Relaxed structures from a DFT study of the reaction Ru(Me-amd)2(CO)2* → Ru(Me-amd)2(CO)* + CO* on Ru(0001) precovered with 5.0 H per nm²

They can include metastable forms and reference structures, such as a clean host or a free molecule. Learned potentials proposed many of the starting structures, and made any amorphous part.

A slab (H8Ru100), relaxed in rev-vdW-DF2 with the first 50 atoms held:
108
Lattice="13.5531 0 0 -6.7765 11.7373 0 0 0 27.5" pbc="T T F"
Ru 0 1.565 6
Ru 2.711 1.565 6
Ru 5.421 1.565 6
Ru 8.132 1.565 6
Ru 10.842 1.565 6
Ru -1.355 3.912 6
Ru 1.355 3.912 6
Ru 4.066 3.912 6
Ru 6.777 3.912 6
Ru 9.487 3.912 6
Ru -2.711 6.26 6
Ru 0 6.26 6
Ru 2.711 6.26 6
Ru 5.421 6.26 6
Ru 8.132 6.26 6
Ru -4.066 8.607 6
Ru -1.355 8.607 6
Ru 1.355 8.607 6
Ru 4.066 8.607 6
Ru 6.776 8.607 6
Ru -5.421 10.955 6
Ru -2.711 10.955 6
Ru 0 10.955 6
Ru 2.711 10.955 6
Ru 5.421 10.955 6
Ru 1.355 0.782 8.138
Ru 4.066 0.782 8.138
Ru 6.777 0.782 8.138
Ru 9.487 0.782 8.138
Ru 12.198 0.782 8.138
Ru 0 3.13 8.138
Ru 2.711 3.13 8.138
Ru 5.421 3.13 8.138
Ru 8.132 3.13 8.138
Ru 10.843 3.13 8.138
Ru -1.355 5.477 8.138
Ru 1.355 5.477 8.138
Ru 4.066 5.477 8.138
Ru 6.777 5.477 8.138
Ru 9.487 5.477 8.138
Ru -2.711 7.825 8.138
Ru 0 7.825 8.138
Ru 2.711 7.825 8.138
Ru 5.421 7.825 8.138
Ru 8.132 7.825 8.138
Ru -4.066 10.172 8.138
Ru -1.355 10.172 8.138
Ru 1.355 10.172 8.138
Ru 4.066 10.172 8.138
Ru 6.777 10.172 8.138
Ru 0.006 1.568 10.269
Ru 2.71 1.561 10.278
Ru 5.42 1.564 10.273
Ru 8.127 1.566 10.257
Ru 10.844 1.559 10.265
Ru -1.359 3.914 10.263
Ru 1.357 3.909 10.269
Ru 4.072 3.913 10.264
Ru 6.776 3.913 10.279
Ru 9.487 3.91 10.28
Ru -2.707 6.26 10.273
Ru 0.005 6.259 10.271
Ru 2.71 6.259 10.277
Ru 5.416 6.258 10.255
Ru 8.13 6.256 10.266
Ru -4.068 8.61 10.268
Ru -1.359 8.606 10.27
Ru 1.36 8.61 10.268
Ru 4.073 8.606 10.261
Ru 6.778 8.606 10.283
Ru -5.418 10.951 10.265
Ru -2.705 10.957 10.261
Ru 0.002 10.954 10.272
Ru 2.705 10.959 10.272
Ru 5.419 10.955 10.278
Ru 4.076 0.775 12.334
Ru 6.772 0.78 12.33
Ru 9.473 0.8 12.347
Ru 5.415 3.118 12.335
Ru 4.069 5.473 12.332
Ru 6.755 5.491 12.349
Ru -4.04 10.181 12.349
Ru -1.35 10.18 12.333
Ru 1.343 10.176 12.337
Ru 1.35 0.774 12.354
Ru 12.209 0.801 12.353
Ru -0.005 3.139 12.351
Ru 2.732 3.134 12.351
Ru 8.121 3.104 12.355
Ru 10.857 3.11 12.351
Ru -1.346 5.46 12.375
Ru 1.375 5.459 12.354
Ru 9.476 5.483 12.376
Ru -2.722 7.843 12.352
Ru 0 7.846 12.372
Ru 2.719 7.825 12.351
Ru 5.413 7.795 12.352
Ru 8.157 7.81 12.353
Ru 4.044 10.166 12.374
Ru 6.788 10.178 12.378
H 10.818 0.009 13.415
H 1.362 2.35 13.418
H -2.693 4.675 13.423
H 8.098 4.705 13.417
H -1.353 7.068 13.415
H 1.375 7.058 13.421
H -5.392 9.406 13.424
H 5.396 9.371 13.412
